Relaxed structures: Fm-3m YB12(111) on P21/c La2SiO5(010)

5 cells of YB12(111) on 2 of La2SiO5(010), with [1-21] along [100]; the film is strained by +1.5% and +0.1% in the plane and +0.0% along its normal. The learned potential PET-MAD placed the film on the substrate, for up to three pairs of terminations. DFT then relaxed up to 6 Å on each side of the interface, with the rest of the substrate held and the rest of the film rigid, and the same atoms of each slab alone.

The strained slab of Fm-3m YB12(111) alone (180 B and 15 Y atoms), relaxed in r2SCAN+rVV10:
195
Lattice="-2.962 8.7938 0 -14.0234 0 0 0 0 25.6" pbc="T T F"
B -0.633 0.835 7.077
B -13.141 1.355 7.077
B -8.433 1.543 7.068
B -9.64 2.593 7.077
B -8.124 3.114 7.077
B -3.416 3.301 7.068
B -4.623 4.352 7.077
B -3.107 4.873 7.077
B -12.422 5.06 7.068
B -13.629 6.111 7.077
B -12.113 6.632 7.077
B -7.405 6.819 7.068
B -8.612 7.869 7.077
B -7.096 8.39 7.077
B -16.412 8.578 7.068
Y -10.759 0.074 7.55
Y -5.742 1.833 7.55
Y -14.748 3.592 7.55
Y -9.731 5.351 7.55
Y -4.714 7.109 7.55
B -8.081 0.449 8.266
B -3.4 0.483 8.27
B -1.75 1.058 8.266
B -12.406 2.242 8.27
B -3.064 2.208 8.266
B -10.757 2.817 8.266
B -12.07 3.966 8.266
B -7.389 4.001 8.27
B -5.74 4.575 8.266
B -7.053 5.725 8.266
B -2.373 5.76 8.27
B -14.746 6.334 8.266
B -16.06 7.484 8.266
B -11.379 7.519 8.27
B -9.729 8.093 8.266
B -6.073 0.088 9.718
B -1.407 0.056 9.713
B -9.114 0.666 9.719
B -4.44 0.663 9.724
B -12.091 1.224 9.718
B -7.408 1.268 9.716
B -10.413 1.814 9.713
B -1.056 1.847 9.718
B -13.447 2.422 9.724
B -4.097 2.424 9.719
B -7.074 2.982 9.718
B -2.391 3.027 9.716
B -10.063 3.606 9.718
B -5.396 3.573 9.713
B -13.103 4.183 9.719
B -8.43 4.181 9.724
B -2.057 4.741 9.718
B -11.397 4.786 9.716
B -14.403 5.332 9.713
B -5.046 5.364 9.718
B -8.086 5.942 9.719
B -3.413 5.94 9.724
B -11.064 6.5 9.718
B -6.38 6.545 9.716
B -14.052 7.123 9.718
B -9.386 7.091 9.713
B -12.419 7.698 9.724
B -3.069 7.701 9.719
B -15.387 8.303 9.716
B -6.047 8.259 9.718
B -7.091 0.282 11.181
B -2.418 0.262 11.183
B -3.769 1.448 11.184
B -11.424 2.02 11.183
B -2.074 2.041 11.181
B -12.776 3.207 11.184
B -11.08 3.8 11.181
B -6.407 3.779 11.183
B -7.759 4.966 11.184
B -15.414 5.538 11.183
B -6.064 5.558 11.181
B -2.742 6.724 11.184
B -15.07 7.317 11.181
B -10.397 7.296 11.183
B -11.748 8.483 11.184
Y -13.777 0.666 11.873
Y -8.76 2.425 11.873
Y -3.744 4.184 11.873
Y -12.75 5.942 11.873
Y -7.733 7.701 11.873
B -6.435 1.048 12.571
B -11.105 1.067 12.575
B -4.745 1.638 12.573
B -6.088 2.826 12.575
B -1.419 2.807 12.571
B -13.751 3.397 12.573
B -15.095 4.584 12.575
B -10.425 4.565 12.571
B -8.734 5.155 12.573
B -10.078 6.343 12.575
B -5.408 6.324 12.571
B -3.717 6.914 12.573
B -14.414 8.083 12.571
B -5.061 8.102 12.575
B -12.724 8.673 12.573
B -6.104 0.055 14.035
B -1.422 0.107 14.036
B -9.085 0.673 14.031
B -4.411 0.653 14.034
B -7.449 1.248 14.034
B -12.12 1.267 14.038
B -1.087 1.813 14.035
B -10.429 1.866 14.036
B -13.417 2.412 14.034
B -4.068 2.432 14.031
B -7.103 3.025 14.038
B -2.432 3.007 14.034
B -10.093 3.572 14.035
B -5.412 3.624 14.036
B -13.074 4.19 14.031
B -8.4 4.171 14.034
B -11.439 4.765 14.034
B -2.086 4.784 14.038
B -5.076 5.331 14.035
B -14.418 5.383 14.036
B -8.057 5.949 14.031
B -3.383 5.929 14.034
B -11.092 6.543 14.038
B -6.422 6.524 14.034
B -14.083 7.09 14.035
B -9.401 7.142 14.036
B -12.389 7.688 14.034
B -3.041 7.708 14.031
B -15.428 8.283 14.034
B -6.075 8.302 14.038
B -11.774 0.275 15.468
B -10.091 0.855 15.503
B -5.422 0.854 15.506
B -6.757 2.034 15.468
B -14.429 2.612 15.506
B -5.074 2.613 15.503
B -1.741 3.793 15.468
B -14.08 4.372 15.503
B -9.412 4.371 15.506
B -10.747 5.551 15.468
B -9.063 6.131 15.503
B -4.395 6.13 15.506
B -5.73 7.31 15.468
B -13.401 7.889 15.506
B -4.047 7.89 15.503
Y -2.787 1.259 16.143
Y -11.793 3.018 16.143
Y -6.776 4.777 16.143
Y -15.783 6.536 16.143
Y -10.766 8.294 16.143
B -12.782 0.476 16.809
B -7.765 2.235 16.809
B -2.748 3.993 16.809
B -11.755 5.752 16.809
B -6.738 7.511 16.809
B -9.396 1.607 16.915
B -14.073 1.657 16.925
B -9.056 3.416 16.925
B -4.379 3.365 16.915
B -13.385 5.124 16.915
B -4.039 5.175 16.925
B -13.045 6.934 16.925
B -8.368 6.883 16.915
B -3.351 8.642 16.915
B -8.028 8.692 16.925
B -7.816 1.238 18.226
B -12.459 1.423 18.217
B -2.799 2.997 18.226
B -7.442 3.182 18.217
B -11.806 4.756 18.226
B -2.425 4.941 18.217
B -6.789 6.515 18.226
B -11.432 6.699 18.217
B -15.795 8.273 18.226
B -6.415 8.458 18.217
B -6.391 0.127 18.303
B -1.695 0.162 18.287
B -10.701 1.921 18.287
B -1.374 1.886 18.303
B -10.381 3.645 18.303
B -5.684 3.68 18.287
B -14.691 5.439 18.287
B -5.364 5.404 18.303
B -14.37 7.162 18.303
B -9.674 7.197 18.287
B -9.449 0.716 18.518
B -4.765 0.761 18.516
B -13.771 2.52 18.516
B -4.432 2.475 18.518
B -13.439 4.234 18.518
B -8.754 4.279 18.516
B -8.422 5.993 18.518
B -3.737 6.038 18.516
B -12.744 7.796 18.516
B -3.405 7.752 18.518
